Relaxed crystal structures

Cu2Hg2SnSe5 (P4/mmm), relaxed in r2SCAN+rVV10:
{"group": "P4/mmm", "cell": {"a": 3.921, "c": 15.043}, "sites": [["Cu", "2e", 0, 0.5, 0.5], ["Hg", "2g", 0, 0, 0.2091], ["Sn", "1c", 0.5, 0.5, 0], ["Se", "1a", 0, 0, 0], ["Se", "2g", 0, 0, 0.3982], ["Se", "2h", 0.5, 0.5, 0.1918]]}

Cu2Hg2SnSe5 (C2), relaxed in r2SCAN+rVV10:
{"group": "C2", "cell": {"a": 5.837, "b": 29.575, "c": 5.838, "beta": 90.11}, "sites": [["Cu", "2a", 0, 0, 0], ["Sn", "2b", 0, 0.4998, 0.5], ["Cu", "2b", 0, 0.0959, 0.5], ["Hg", "2a", 0, 0.5985, 0], ["Sn", "2a", 0, 0.1942, 0], ["Cu", "2b", 0, 0.6934, 0.5], ["Hg", "2b", 0, 0.2954, 0.5], ["Cu", "2a", 0, 0.7873, 0], ["Hg", "2a", 0, 0.3889, 0], ["Hg", "2b", 0, 0.896, 0.5], ["Se", "4c", 0.2191, 0.0474, 0.2555], ["Se", "4c", 0.2407, 0.1458, 0.7159], ["Se", "4c", 0.2786, 0.2411, 0.2484], ["Se", "4c", 0.2837, 0.3388, 0.7697], ["Se", "4c", 0.2555, 0.452, 0.2299]]}

Cu2Hg2SnSe5 (C2221), relaxed in r2SCAN+rVV10:
{"group": "C222_1", "cell": {"a": 29.677, "b": 5.87, "c": 11.572}, "sites": [["Hg", "4a", 0.9981, 0, 0], ["Hg", "4b", 0, 0.5183, 0.25], ["Sn", "4a", 0.6038, 0, 0], ["Hg", "4a", 0.3993, 0, 0], ["Sn", "4a", 0.7996, 0, 0], ["Hg", "4a", 0.2026, 0, 0], ["Cu", "8c", 0.1067, 0.0001, 0.2473], ["Cu", "8c", 0.2018, 0.4987, 0.2508], ["Se", "8c", 0.0571, 0.2351, 0.1328], ["Se", "8c", 0.0567, 0.777, 0.3629], ["Se", "8c", 0.1523, 0.7389, 0.1398], ["Se", "8c", 0.154, 0.2468, 0.3589], ["Se", "8c", 0.2518, 0.2586, 0.1416]]}

Cu2Hg2SnSe5 (C2), relaxed in r2SCAN+rVV10:
{"group": "C2", "cell": {"a": 12.958, "b": 5.87, "c": 13.228, "beta": 89.14}, "sites": [["Hg", "2a", 0, -0.0227, 0], ["Hg", "4c", 0.2928, 0.0224, 0.1002], ["Cu", "4c", 0.6019, -0.0051, 0.2136], ["Sn", "4c", 0.9008, 0.0008, 0.3043], ["Cu", "4c", 0.2019, -0.0016, 0.4031], ["Hg", "2b", 0, 0.5, 0.5], ["Se", "4c", 0.6481, 0.2154, 0.068], ["Se", "4c", 0.9607, 0.2641, 0.1589], ["Se", "4c", 0.2406, 0.2549, 0.266], ["Se", "4c", 0.5628, 0.2621, 0.3456], ["Se", "4c", 0.8359, 0.2432, 0.4553]]}

Cu2Hg2SnSe5 (P21), relaxed in r2SCAN+rVV10:
{"group": "P2_1", "cell": {"a": 20.87, "b": 6.809, "c": 7.091, "beta": 89.96}, "sites": [["Hg", "2a", 0.0974, -0.019, 0.845], ["Hg", "2a", 0.2052, 0.0015, 0.3287], ["Cu", "2a", 0.3067, -0.0023, 0.8368], ["Sn", "2a", 0.4032, -0.0055, 0.3292], ["Cu", "2a", 0.5, -0.0021, 0.8354], ["Hg", "2a", 0.5985, 0, 0.3434], ["Cu", "2a", 0.6945, -0.0018, 0.8368], ["Sn", "2a", 0.7934, -0.0087, 0.3332], ["Cu", "2a", 0.8882, -0.0066, 0.8357], ["Hg", "2a", 0.0014, 0.0026, 0.3558], ["Se", "2a", 0.106, 0.3803, 0.8459], ["Se", "2a", 0.2084, 0.3917, 0.3156], ["Se", "2a", 0.302, 0.3508, 0.8536], ["Se", "2a", 0.4025, 0.3748, 0.2996], ["Se", "2a", 0.5008, 0.3518, 0.8539], ["Se", "2a", 0.5968, 0.3927, 0.3193], ["Se", "2a", 0.6923, 0.3514, 0.8538], ["Se", "2a", 0.7883, 0.3704, 0.3085], ["Se", "2a", 0.8974, 0.3409, 0.811], ["Se", "2a", 0.0135, 0.3812, 0.2987]]}

Cu2Hg2SnSe5 (P1), relaxed in r2SCAN+rVV10:
{"group": "P1", "cell": {"a": 6.921, "b": 6.346, "c": 6.938, "alpha": 107.74, "beta": 110.29, "gamma": 67}, "sites": [["Sn", "1a", 0, 0, 0], ["Cu", "1a", 0.1234, 0.3981, -0.0348], ["Cu", "1a", 0.5944, -0.3566, -0.1959], ["Se", "1a", 0.181, 0.2786, 0.289], ["Se", "1a", 0.739, 0.8906, 0.1127], ["Se", "1a", 0.8307, 0.2478, 0.7229], ["Se", "1a", 0.2534, 0.6129, 0.8408], ["Hg", "1a", 0.5551, 0.3274, 0.2483], ["Hg", "1a", -0.0871, 0.6448, 0.4883], ["Se", "1a", 0.5115, 0.7377, 0.4684]]}

Cu2Hg2SnSe4Cl2 (P1), no spin, relaxed in r2SCAN+rVV10:
{"group": "P1", "cell": {"a": 5.912, "b": 5.981, "c": 8.11, "alpha": 89.97, "beta": 111.4, "gamma": 90.08}, "sites": [["Sn", "1a", 0, 0, 0], ["Cu", "1a", 0.046, 0.477, -0.004], ["Cu", "1a", 0.5525, -0.0183, -0.0022], ["Se", "1a", 0.3799, 0.2358, 0.1651], ["Se", "1a", 0.8437, 0.6988, 0.1663], ["Se", "1a", 0.655, 0.2855, 0.8317], ["Se", "1a", 0.1971, 0.7465, 0.8356], ["Hg", "1a", 0.5019, 0.2012, 0.5012], ["Hg", "1a", -0.0013, 0.7854, 0.4976], ["Cl", "1a", 0.519, 0.7354, 0.5118], ["Cl", "1a", 0.0059, 0.2502, 0.4871]]}

Cu2Hg2SnSe5 (C2), relaxed in r2SCAN+rVV10:
{"group": "C2", "cell": {"a": 12.954, "b": 5.88, "c": 52.773, "beta": 89.06}, "sites": [["Hg", "2a", 0, 0.046, 0], ["Hg", "4c", 0.3027, -0.0252, 0.0289], ["Hg", "4c", 0.603, 0.0607, 0.0544], ["Hg", "4c", 0.9131, 0.9774, 0.0835], ["Hg", "4c", 0.2015, 0.0242, 0.107], ["Cu", "4c", 0.512, -0.0044, 0.1365], ["Sn", "4c", 0.8104, 0.0049, 0.1586], ["Cu", "4c", 0.1127, 0.0033, 0.1838], ["Hg", "4c", 0.4093, 0.003, 0.2073], ["Cu", "4c", 0.709, 0.0029, 0.2325], ["Sn", "4c", 0.0081, 0.0032, 0.2564], ["Cu", "4c", 0.3082, 0.004, 0.2808], ["Hg", "4c", 0.6066, 0.0004, 0.305], ["Cu", "4c", 0.9056, 0.004, 0.3297], ["Sn", "4c", 0.205, 0.0028, 0.3539], ["Cu", "4c", 0.5047, 0.0042, 0.3781], ["Hg", "4c", 0.8033, 0, 0.4026], ["Cu", "4c", 0.1021, 0.0041, 0.4271], ["Sn", "4c", 0.4017, 0.0027, 0.4513], ["Cu", "4c", 0.7013, 0.0042, 0.4755], ["Hg", "2b", 0, 0, 0.5], ["Se", "4c", 0.6477, 0.2434, 0.0112], ["Se", "4c", 0.9617, 0.2398, 0.0435], ["Se", "4c", 0.2527, 0.2541, 0.0668], ["Se", "4c", 0.5599, 0.2125, 0.0996], ["Se", "4c", 0.87, 0.271, 0.1225], ["Se", "4c", 0.1514, 0.2563, 0.1491], ["Se", "4c", 0.4734, 0.2687, 0.169], ["Se", "4c", 0.7457, 0.2453, 0.1967], ["Se", "4c", 0.0742, 0.2502, 0.219], ["Se", "4c", 0.3469, 0.2617, 0.2465], ["Se", "4c", 0.67, 0.264, 0.2665], ["Se", "4c", 0.942, 0.2475, 0.294], ["Se", "4c", 0.2714, 0.2484, 0.3164], ["Se", "4c", 0.5435, 0.2626, 0.3439], ["Se", "4c", 0.8667, 0.2631, 0.3639], ["Se", "4c", 0.1386, 0.2478, 0.3913], ["Se", "4c", 0.4681, 0.248, 0.4138], ["Se", "4c", 0.74, 0.2629, 0.4413], ["Se", "4c", 0.0634, 0.263, 0.4613], ["Se", "4c", 0.3352, 0.2479, 0.4888]]}

Cu2Cd2SnSe5 (C2), no spin, relaxed in r2SCAN+rVV10:
{"group": "C2", "cell": {"a": 12.955, "b": 5.858, "c": 13.167, "beta": 89.22}, "sites": [["Cd", "2a", 0, -0.0227, 0], ["Cd", "4c", 0.2953, -0.0015, 0.1036], ["Cu", "4c", 0.603, -0.0045, 0.2101], ["Sn", "4c", 0.9001, -0.0099, 0.305], ["Cu", "4c", 0.2013, -0.0061, 0.4025], ["Cd", "2b", 0, 0.4917, 0.5], ["Se", "4c", 0.6479, 0.2122, 0.0617], ["Se", "4c", 0.9615, 0.2555, 0.1591], ["Se", "4c", 0.2399, 0.2487, 0.2635], ["Se", "4c", 0.562, 0.2533, 0.3466], ["Se", "4c", 0.8367, 0.2392, 0.4547]]}

Cu2Cd2SnSe5 (C2), no spin, relaxed in r2SCAN+rVV10:
{"group": "C2", "cell": {"a": 12.943, "b": 5.869, "c": 52.596, "beta": 89.18}, "sites": [["Cd", "2a", 0, 0.046, 0], ["Cd", "4c", 0.3028, 0.0403, 0.0273], ["Cd", "4c", 0.6043, 0.0501, 0.0551], ["Cd", "4c", 0.9114, 1.0327, 0.082], ["Cd", "4c", 0.203, 0.0395, 0.1083], ["Cu", "4c", 0.512, 0.0442, 0.1349], ["Sn", "4c", 0.8087, 0.0371, 0.1584], ["Cu", "4c", 0.1105, 0.0423, 0.1829], ["Cd", "4c", 0.408, 0.0388, 0.2072], ["Cu", "4c", 0.7075, 0.0414, 0.2318], ["Sn", "4c", 0.0071, 0.0403, 0.256], ["Cu", "4c", 0.3072, 0.0411, 0.2804], ["Cd", "4c", 0.6058, 0.0391, 0.3048], ["Cu", "4c", 0.9045, 0.0412, 0.3294], ["Sn", "4c", 0.2043, 0.0403, 0.3536], ["Cu", "4c", 0.5043, 0.0412, 0.3779], ["Cd", "4c", 0.8029, 0.039, 0.4024], ["Cu", "4c", 0.1015, 0.0411, 0.427], ["Sn", "4c", 0.4015, 0.0403, 0.4512], ["Cu", "4c", 0.7014, 0.0411, 0.4755], ["Cd", "2b", 0, 0.0389, 0.5], ["Se", "4c", 0.6507, 0.2769, 0.0136], ["Se", "4c", 0.9546, 0.2766, 0.0414], ["Se", "4c", 0.2559, 0.2784, 0.0682], ["Se", "4c", 0.5553, 0.2584, 0.0975], ["Se", "4c", 0.8704, 0.3043, 0.1222], ["Se", "4c", 0.1486, 0.2958, 0.148], ["Se", "4c", 0.4708, 0.3018, 0.1691], ["Se", "4c", 0.7451, 0.2854, 0.196], ["Se", "4c", 0.0718, 0.288, 0.2185], ["Se", "4c", 0.3461, 0.2987, 0.2459], ["Se", "4c", 0.6683, 0.2995, 0.2663], ["Se", "4c", 0.9425, 0.2865, 0.2936], ["Se", "4c", 0.269, 0.287, 0.3161], ["Se", "4c", 0.5434, 0.2988, 0.3434], ["Se", "4c", 0.8654, 0.2991, 0.3639], ["Se", "4c", 0.1396, 0.2866, 0.3912], ["Se", "4c", 0.4662, 0.2868, 0.4136], ["Se", "4c", 0.7405, 0.2989, 0.4409], ["Se", "4c", 0.0625, 0.2989, 0.4615], ["Se", "4c", 0.3367, 0.2867, 0.4888]]}

Cu2Hg2SnSe5 (Cc), relaxed in r2SCAN+rVV10:
{"group": "Cc", "cell": {"a": 7.172, "b": 20.806, "c": 8.337, "beta": 126.04}, "sites": [["Cu", "4a", 0.4931, 0.0049, 0.4917], ["Sn", "4a", -0.0019, 0.1027, -0.0015], ["Hg", "4a", 0.0104, 0.095, 0.5169], ["Cu", "4a", 0.5, 0.2006, 0.5], ["Hg", "4a", 0.4875, 0.2019, -0.0024], ["Se", "4a", 0.2869, 0.0079, 0.1374], ["Se", "4a", 0.7169, 0.1023, 0.6139], ["Se", "4a", 0.7342, 0.0892, 0.112], ["Se", "4a", 0.2439, 0.2066, 0.1435], ["Se", "4a", 0.2613, 0.1982, 0.6114]]}

Cu2Hg2SnSe5 (C2), relaxed in r2SCAN+rVV10:
{"group": "C2", "cell": {"a": 13.001, "b": 5.862, "c": 9.159, "beta": 133.81}, "sites": [["Sn", "2a", 0, 0, 0], ["Cu", "4c", 0.3934, 0.0124, 0.1908], ["Hg", "4c", 0.809, -0.0113, 0.3936], ["Se", "2b", 0, 0.6957, 0.5], ["Se", "4c", 0.081, 0.2685, 0.2875], ["Se", "4c", 0.7036, 0.2657, 0.0837]]}

Cu2Hg2SnSe5 (C2), relaxed in r2SCAN:
{"group": "C2", "cell": {"a": 13.043, "b": 5.904, "c": 13.295, "beta": 89.1}, "sites": [["Hg", "2a", 0, -0.0227, 0], ["Hg", "4c", 0.2937, 0.0175, 0.1002], ["Cu", "4c", 0.6025, -0.0042, 0.2134], ["Sn", "4c", 0.901, -0.0003, 0.3047], ["Cu", "4c", 0.2019, -0.0012, 0.4027], ["Hg", "2b", 0, 0.4989, 0.5], ["Se", "4c", 0.6479, 0.2156, 0.0673], ["Se", "4c", 0.9615, 0.2628, 0.1599], ["Se", "4c", 0.2413, 0.2553, 0.2654], ["Se", "4c", 0.5626, 0.2621, 0.3458], ["Se", "4c", 0.8359, 0.2428, 0.455]]}

Cu2Hg2SnSe5 (P21212), relaxed in r2SCAN+rVV10:
{"group": "P2_12_12", "cell": {"a": 5.868, "b": 5.899, "c": 29.005}, "sites": [["Cu", "2a", 0, 0, 0.0001], ["Cu", "2a", 0, 0, 0.1944], ["Cu", "2a", 0, 0, 0.386], ["Cu", "2a", 0, 0, 0.8053], ["Hg", "2a", 0, 0, 0.5839], ["Hg", "2b", 0, 0.5, 0.2914], ["Hg", "2b", 0, 0.5, 0.5045], ["Hg", "2b", 0, 0.5, 0.9026], ["Sn", "2b", 0, 0.5, 0.0972], ["Sn", "2b", 0, 0.5, 0.7079], ["Se", "4c", 0.201, 0.2198, 0.4431], ["Se", "4c", 0.2422, 0.7416, 0.7637], ["Se", "4c", 0.2426, 0.7422, 0.1527], ["Se", "4c", 0.243, 0.2572, 0.0418], ["Se", "4c", 0.2446, 0.2575, 0.6535]]}
